Relaxed structures: Pnma NiGe(001) on I-42d AgInTe2(001)

7 cells of NiGe(001) on 3 of AgInTe2(001), with [1-10] along [100]; the film is strained by +2.9% and −3.4% in the plane and +0.5% along its normal. The learned potential PET-MAD placed the film on the substrate, for up to three pairs of terminations. DFT then relaxed up to 6 Å on each side of the interface, with the rest of the substrate held and the rest of the film rigid, and the same atoms of each slab alone.

The interface (21 Ag, 56 Ge, 21 In, 56 Ni and 42 Te atoms), relaxed in r2SCAN+rVV10:
196
Lattice="6.4964 0 0 0 19.4892 0 0 0 48" pbc="T T F"
Te 4.595 5.431 7.273
Te 4.595 11.927 7.273
Te 4.595 18.424 7.273
Ag 4.149 3.596 9.136
Ag 4.149 10.092 9.136
Ag 4.149 16.589 9.136
In 5.988 6.089 9.434
In 5.988 12.585 9.434
In 5.988 19.082 9.434
Te 1.646 4.731 10.577
Te 1.646 11.228 10.577
Te 1.646 17.724 10.577
Te 4.761 1.645 10.896
Te 4.761 8.142 10.896
Te 4.761 14.638 10.896
Ag 3.062 6.338 12.334
Ag 3.062 12.835 12.334
Ag 3.062 19.331 12.334
In 0.046 3.262 12.365
In 0.046 9.759 12.365
In 0.046 16.255 12.365
Te 1.624 1.596 13.93
Te 4.872 4.9 13.93
Te 1.624 8.093 13.93
Te 4.872 11.396 13.93
Te 1.624 14.589 13.93
Te 4.872 17.893 13.93
Ag 0 0 15.516
In 3.248 3.248 15.516
Ag 0 6.496 15.516
In 3.248 9.745 15.516
Ag 0 12.993 15.516
In 3.248 16.241 15.516
Te 4.9 1.624 17.102
Te 1.596 4.872 17.102
Te 4.9 8.12 17.102
Te 1.596 11.369 17.102
Te 4.9 14.617 17.102
Te 1.596 17.865 17.102
In 3.248 0 18.689
Ag 0 3.248 18.689
In 3.248 6.496 18.689
Ag 0 9.745 18.689
In 3.248 12.993 18.689
Ag 0 16.241 18.689
Te 1.624 1.652 20.275
Te 4.872 4.845 20.275
Te 1.624 8.148 20.275
Te 4.872 11.341 20.275
Te 1.624 14.645 20.275
Te 4.872 17.837 20.275
In 0 0 21.861
Ag 3.248 3.248 21.861
In 0 6.496 21.861
Ag 3.248 9.745 21.861
In 0 12.993 21.861
Ag 3.248 16.241 21.861
Te 4.845 1.624 23.448
Te 1.652 4.872 23.448
Te 4.845 8.12 23.448
Te 1.652 11.369 23.448
Te 4.845 14.617 23.448
Te 1.652 17.865 23.448
In 0.114 3.153 25.011
Ag 3.323 6.42 24.983
In 6.445 9.815 24.957
Ag 2.983 13.238 24.994
In 0.061 16.213 25.102
Ag 3.093 0.159 25.168
Te 1.647 8.136 26.38
Te 4.817 11.585 26.368
Te 4.941 4.815 26.538
Te 4.524 17.51 26.522
Te 1.346 1.557 26.887
Te 1.477 14.488 26.928
Ag 5.374 0.35 27.704
Ag 0.36 6.22 27.871
In 3.265 9.851 27.925
Ag 5.598 13.371 28.324
In 3.661 15.565 28.568
In 4.942 2.86 28.758
Te 1.456 17.974 28.942
Te 2.561 5.026 29.119
Te 6.489 9.636 29.421
Ge 3.945 0.148 29.95
Ge 3.913 8.27 30.029
Ge 2.795 11.289 30.149
Ge 1.559 2.632 30.29
Ge 0.638 13.82 30.302
Ge 5.713 16.876 30.331
Ge 6.254 5.627 30.372
Ni 4.934 14.648 30.712
Ni 1.647 0.331 30.762
Ni 3.086 17.388 30.832
Ni 3.91 6.122 30.906
Ni 0.476 11.574 30.937
Ni 5.924 3.402 30.992
Ni 1.936 9.184 31.032
Ni 5.986 7.789 31.311
Ni 3.6 1.922 31.513
Ni 4.527 10.132 31.5
Ni 2.543 13.191 31.517
Ni 1.695 4.692 31.573
Ni 0.86 15.733 31.602
Ni 5.35 18.721 31.621
Ge 4.889 12.508 31.925
Ge 5.97 1.379 32.115
Ge 1.954 7.06 32.051
Ge 3.16 15.381 32.13
Ge 4.036 4.158 32.194
Ge 1.218 18.057 32.215
Ge 0.214 9.803 32.431
Ge 2.153 1.04 33.084
Ge 4.826 6.671 33.066
Ge 2.984 9.464 33.144
Ge 5.787 14.947 33.075
Ge 3.913 17.801 33.143
Ge 0.245 3.861 33.191
Ge 1.179 12.254 33.157
Ni 3.544 11.708 33.738
Ni 4.473 0.543 33.783
Ni 2.581 3.295 33.781
Ni 0.708 6.105 33.777
Ni 5.225 8.857 33.842
Ni 1.688 14.466 33.775
Ni 6.265 17.2 33.791
Ni 0.315 1.871 34.422
Ni 3.002 7.496 34.44
Ni 5.805 13.079 34.446
Ni 3.987 15.837 34.424
Ni 4.878 4.742 34.457
Ni 1.159 10.316 34.529
Ni 2.09 18.635 34.48
Ge 4.438 2.475 35.083
Ge 2.549 5.256 35.091
Ge 0.674 8.04 35.097
Ge 5.3 10.857 35.115
Ge 3.482 13.606 35.097
Ge 1.628 16.384 35.1
Ge 6.256 19.158 35.109
Ge 3.562 0.01 36.048
Ge 1.705 2.795 36.048
Ge 6.346 5.579 36.048
Ge 4.489 8.363 36.048
Ge 2.633 11.147 36.048
Ge 0.777 13.931 36.048
Ge 5.418 16.715 36.048
Ni 1.218 0.563 36.701
Ni 5.859 3.347 36.701
Ni 4.003 6.131 36.701
Ni 2.146 8.915 36.701
Ni 0.29 11.699 36.701
Ni 4.931 14.483 36.701
Ni 3.074 17.268 36.701
Ni 3.518 1.94 37.368
Ni 1.662 4.724 37.368
Ni 6.303 7.509 37.368
Ni 4.446 10.293 37.368
Ni 2.59 13.077 37.368
Ni 0.734 15.861 37.368
Ni 5.374 18.645 37.368
Ge 5.857 1.394 37.972
Ge 4.001 4.178 37.972
Ge 2.145 6.962 37.972
Ge 0.289 9.747 37.972
Ge 4.929 12.531 37.972
Ge 3.073 15.315 37.972
Ge 1.217 18.099 37.972
Ge 2.095 1.077 39.019
Ge 0.239 3.861 39.019
Ge 4.879 6.645 39.019
Ge 3.023 9.429 39.019
Ge 1.167 12.213 39.019
Ge 5.807 14.998 39.019
Ge 3.951 17.782 39.019
Ni 4.413 0.523 39.558
Ni 2.557 3.307 39.558
Ni 0.701 6.091 39.558
Ni 5.341 8.876 39.558
Ni 3.485 11.66 39.558
Ni 1.629 14.444 39.558
Ni 6.269 17.228 39.558
Ni 0.174 1.869 40.178
Ni 4.815 4.654 40.178
Ni 2.958 7.438 40.178
Ni 1.102 10.222 40.178
Ni 5.743 13.006 40.178
Ni 3.887 15.79 40.178
Ni 2.03 18.574 40.178
Ge 4.43 2.465 40.76
Ge 2.574 5.25 40.76
Ge 0.718 8.034 40.76
Ge 5.358 10.818 40.76
Ge 3.502 13.602 40.76
Ge 1.646 16.386 40.76
Ge 6.286 19.17 40.76

The strained slab of Pnma NiGe(001) alone (56 Ge and 56 Ni atoms), relaxed in r2SCAN+rVV10:
112
Lattice="6.4964 0 0 0 19.4892 0 0 0 24" pbc="T T F"
Ge 1.347 2.705 6.718
Ge 4.111 8.195 6.73
Ge 0.418 13.747 6.697
Ge 0.067 5.78 6.805
Ge 5.677 16.805 6.828
Ge 3.543 0.043 6.945
Ge 2.853 11.304 6.875
Ni 4.238 6.005 7.443
Ni 0.536 11.573 7.435
Ni 1.242 0.524 7.506
Ni 5.823 3.675 7.474
Ni 2.096 9.162 7.478
Ni 4.882 14.682 7.471
Ni 3.396 17.27 7.47
Ni 3.278 2.078 8.007
Ni 1.761 4.588 8.044
Ni 6.105 7.726 7.973
Ni 4.563 10.105 8.037
Ni 2.421 13.303 7.971
Ni 0.841 15.609 8.047
Ni 5.455 18.728 8.111
Ge 2.102 6.957 8.382
Ge 4.89 12.486 8.373
Ge 5.752 1.538 8.467
Ge 1.284 17.926 8.484
Ge 3.977 4.17 8.726
Ge 3.083 15.385 8.72
Ge 0.289 9.767 8.752
Ge 2.028 1.064 9.645
Ge 4.874 6.68 9.623
Ge 3.027 9.434 9.642
Ge 1.176 12.252 9.624
Ge 5.801 14.973 9.636
Ge 0.237 3.894 9.656
Ge 4.006 17.831 9.688
Ni 4.415 0.608 10.222
Ni 0.75 6.149 10.199
Ni 3.537 11.699 10.194
Ni 6.344 17.224 10.235
Ni 2.533 3.296 10.307
Ni 5.325 8.883 10.316
Ni 1.636 14.452 10.31
Ni 0.222 1.935 10.94
Ni 4.864 4.747 10.949
Ni 3.03 7.496 10.94
Ni 1.17 10.299 10.947
Ni 5.82 13.058 10.941
Ni 2.104 18.634 10.942
Ni 3.972 15.846 10.953
Ge 6.249 19.184 11.544
Ge 4.394 2.49 11.587
Ge 2.521 5.278 11.576
Ge 0.7 8.04 11.572
Ge 5.31 10.848 11.581
Ge 3.487 13.596 11.571
Ge 1.62 16.402 11.592
Ge 3.556 0.02 12.526
Ge 1.7 2.804 12.526
Ge 6.34 5.588 12.526
Ge 4.484 8.372 12.526
Ge 2.628 11.156 12.526
Ge 0.772 13.94 12.526
Ge 5.412 16.724 12.526
Ni 1.213 0.572 13.179
Ni 5.853 3.356 13.179
Ni 3.997 6.14 13.179
Ni 2.141 8.924 13.179
Ni 0.285 11.708 13.179
Ni 4.925 14.493 13.179
Ni 3.069 17.277 13.179
Ni 3.513 1.95 13.846
Ni 1.657 4.734 13.846
Ni 6.297 7.518 13.846
Ni 4.441 10.302 13.846
Ni 2.585 13.086 13.846
Ni 0.729 15.87 13.846
Ni 5.369 18.654 13.846
Ge 5.852 1.403 14.45
Ge 3.996 4.187 14.45
Ge 2.139 6.972 14.45
Ge 0.283 9.756 14.45
Ge 4.924 12.54 14.45
Ge 3.068 15.324 14.45
Ge 1.212 18.108 14.45
Ge 2.09 1.086 15.498
Ge 0.234 3.87 15.498
Ge 4.874 6.654 15.498
Ge 3.018 9.438 15.498
Ge 1.162 12.223 15.498
Ge 5.802 15.007 15.498
Ge 3.946 17.791 15.498
Ni 4.408 0.532 16.036
Ni 2.552 3.316 16.036
Ni 0.696 6.101 16.036
Ni 5.336 8.885 16.036
Ni 3.48 11.669 16.036
Ni 1.624 14.453 16.036
Ni 6.264 17.237 16.036
Ni 0.169 1.879 16.657
Ni 4.809 4.663 16.657
Ni 2.953 7.447 16.657
Ni 1.097 10.231 16.657
Ni 5.737 13.015 16.657
Ni 3.881 15.799 16.657
Ni 2.025 18.584 16.657
Ge 4.425 2.475 17.238
Ge 2.569 5.259 17.238
Ge 0.713 8.043 17.238
Ge 5.353 10.827 17.238
Ge 3.497 13.611 17.238
Ge 1.641 16.395 17.238
Ge 6.281 19.18 17.238
